Relaxed point defects in As4S3 (R3m)

Each is one defect in a periodic cell, named by the atoms that it adds and removes. Nearby atoms may have rearranged, and its site needn't be the most stable one. Unless it was free, the lattice is the bulk crystal's, which may come from another functional.

P in place of one S atom (As32PS23, charge -1), loosely relaxed in r2SCAN+rVV10:
56
Lattice="9.8196 -5.6694 -4.3399 -9.8196 -5.6694 -4.3399 0 11.3387 -4.3399" pbc="T T T"
As 0.07 -4.278 -10.983
S -1.777 -1.009 -10.999
As 3.664 2.106 -10.957
S 1.637 -1.002 -10.911
S -0.051 1.944 -10.905
As -3.656 2.214 -10.946
As -0.103 -0.045 -9.864
S -1.74 -6.643 -8.829
S -0.013 -3.684 -8.846
As 4.895 -1.407 -8.801
S -6.617 1.844 -8.797
S -3.197 1.835 -8.804
S 3.15 1.862 -8.802
S 4.861 4.816 -8.797
As 1.226 4.977 -8.792
As 8.565 4.964 -8.794
As 0 -9.88 -8.734
S 1.653 -6.64 -8.683
As 3.649 -3.577 -8.734
As -3.661 -3.534 -8.687
As -4.919 -1.376 -8.653
S 6.555 1.866 -8.714
As -8.571 4.97 -8.739
As -1.275 4.975 -8.683
S -4.897 4.776 -8.649
As -0.09 -5.613 -7.705
As -4.903 2.755 -7.682
As 4.825 2.864 -7.678
S 4.885 -0.813 -6.661
S 1.779 4.642 -6.664
As 4.914 -7.071 -6.618
P -3.063 -3.87 -6.55
S 3.194 -3.781 -6.57
S 6.587 -3.772 -6.568
As 1.165 -0.779 -6.596
As 8.63 -0.761 -6.625
As -0.082 1.379 -6.604
As -3.658 7.775 -6.556
As 3.67 7.888 -6.598
As -4.878 -6.94 -6.506
S -6.593 -3.803 -6.471
S -4.921 -0.868 -6.494
As -8.504 -0.782 -6.535
As -1.343 -0.82 -6.491
S -1.633 4.648 -6.515
S 0.054 7.586 -6.501
As 4.89 -2.741 -5.524
As 0.13 5.586 -5.489
As -4.74 -2.906 -5.444
S 1.722 -0.975 -4.453
S 0.014 1.979 -4.463
As -3.675 2.096 -4.398
As -0.03 -4.203 -4.338
S -1.672 -0.974 -4.291
As 3.659 2.118 -4.291
As 0.078 0.053 -3.332

P in place of one S atom (As32PS23, charge +1), loosely relaxed in r2SCAN+rVV10:
56
Lattice="9.8196 -5.6694 -4.3399 -9.8196 -5.6694 -4.3399 0 11.3387 -4.3399" pbc="T T T"
As -3.567 1.984 -11.062
As -0.194 -4.129 -10.89
S 1.672 -1.02 -10.911
S -1.737 -0.921 -10.832
S 0.024 1.985 -10.844
As 3.561 2.072 -10.615
As 0.029 0.005 -9.791
As 3.662 -3.433 -8.951
S -2.977 2.44 -8.965
S 1.831 -6.433 -8.869
As -0.983 5.143 -8.852
As 4.977 -1.31 -8.78
S 6.731 1.861 -8.788
As -0.016 -9.854 -8.674
S -1.511 -6.793 -8.722
S -0.158 -3.66 -8.716
S -6.343 2.23 -8.689
S 5.013 4.797 -8.656
As -8.661 4.96 -8.714
As 8.492 5.012 -8.667
As 1.492 4.986 -8.621
S 3.343 1.851 -8.411
As -4.417 -1.898 -8.309
As -3.88 -4.33 -8.13
As -4.655 3.496 -7.996
As 0.112 -5.632 -7.691
As 5.156 2.844 -7.536
S 6.612 -3.967 -6.833
S 3.173 -3.861 -6.823
S -7.195 -3.633 -6.682
As -8.542 -0.471 -6.663
S -1.67 4.857 -6.748
S 4.973 -0.98 -6.578
As -1.241 -0.761 -6.559
As 8.613 -0.753 -6.552
As 1.258 -0.686 -6.551
As -0.048 1.446 -6.602
S 0.159 7.741 -6.564
As -3.754 7.773 -6.55
As 4.789 -7.097 -6.459
As 3.773 7.476 -6.542
S 1.7 4.686 -6.423
S -4.802 -1.234 -6.198
P -3.903 -4.488 -5.786
As 4.922 -3.043 -5.712
As -0.041 5.774 -5.508
S -5.197 -6.205 -5.393
As -5.662 -3.011 -5.192
As -3.661 2.164 -4.625
S -0.098 1.993 -4.455
As 0.359 -4.11 -4.382
S -1.727 -1.016 -4.409
S 1.68 -0.891 -4.379
As 3.624 2.072 -4.332
As -0.076 0.042 -3.335
As 4.801 -1.739 -3.015

P in place of one S atom (As32PS23, atomic moments summing to 0.5 μB), loosely relaxed in r2SCAN+rVV10:
56
Lattice="9.8196 -5.6694 -4.3399 -9.8196 -5.6694 -4.3399 0 11.3387 -4.3399" pbc="T T T"
As 0.068 -4.31 -11.002
S -1.719 -1.039 -11.036
S 1.694 -1.01 -10.988
As -3.69 2.116 -10.979
As 3.659 2.126 -10.964
S -0.036 1.924 -10.933
As -0.038 -0.075 -9.91
S 0.119 -3.664 -8.877
As -0.006 -9.881 -8.764
As -4.977 -1.314 -8.782
S -3.177 1.833 -8.838
S 3.118 1.773 -8.837
S -4.888 4.788 -8.76
As -1.266 4.942 -8.755
As 8.58 4.949 -8.835
As -8.556 4.973 -8.805
S 1.683 -6.669 -8.703
S -1.725 -6.531 -8.68
As 3.685 -3.611 -8.732
As -3.44 -3.28 -8.75
As 4.882 -1.416 -8.734
S 6.538 1.776 -8.703
S -6.599 1.86 -8.746
As 1.236 4.916 -8.733
S 4.846 4.714 -8.64
As 0.029 -5.558 -7.673
As -4.847 2.814 -7.703
As 4.784 2.702 -7.65
S -4.958 -0.617 -6.659
As -4.927 -7.052 -6.585
S 3.18 -3.858 -6.581
P -2.755 -3.33 -6.571
As 1.062 -0.921 -6.577
S 4.809 -0.858 -6.58
As -0.036 1.33 -6.636
S 1.672 4.541 -6.584
S -1.751 4.565 -6.619
As 3.63 7.783 -6.57
As 4.918 -7.054 -6.484
S 6.58 -3.777 -6.491
As -8.591 -0.856 -6.535
As 8.543 -0.743 -6.513
As -3.663 7.784 -6.528
As -1.452 -0.934 -6.422
S -0.015 7.492 -6.436
S -6.209 -3.738 -6.308
As 4.831 -2.809 -5.482
As -0.043 5.467 -5.477
As -4.596 -2.455 -5.425
S 0.117 1.952 -4.515
S 1.684 -1.058 -4.45
As 0.003 -4.253 -4.282
As -3.634 2.123 -4.328
S -1.712 -0.967 -4.2
As 3.916 2.059 -4.183
As 0.093 0.045 -3.332
